Relaxed structures from a DFT study of the gas-phase oxidative addition Ru(CO)3 + H2O → RuH(OH)(CO)3

They can include metastable forms and fragments. Learned potentials proposed many of the starting structures.

A free molecule (3 C, 2 H, 4 O and 1 Ru atoms, singlet), relaxed in ωB97X-D3(BJ):
10
pbc="F F F"
Ru 0.074 -0.066 0.083
C -0.851 -0.976 -1.281
O -1.416 -1.562 -2.086
C -1.592 0.602 0.819
O -2.564 1.046 1.201
C 1.834 -0.485 -0.735
O 2.832 -0.661 -1.237
H -0.028 1.107 -0.932
O 1.095 0.292 1.721
H 0.617 0.702 2.448

The reactants' complex (3 C, 2 H, 4 O and 1 Ru atoms, singlet), relaxed in ωB97X-D3(BJ):
10
pbc="F F F"
Ru -0.089 -0.277 0.026
C -1.749 0.668 0.112
O -2.694 1.304 -0.034
C 1.445 -0.469 -1.1
O 2.257 -0.46 -1.912
C -0.926 -1.584 -0.953
O -1.447 -2.431 -1.531
O 0.931 1.081 1.442
H 1.825 0.839 1.713
H 0.446 1.328 2.238
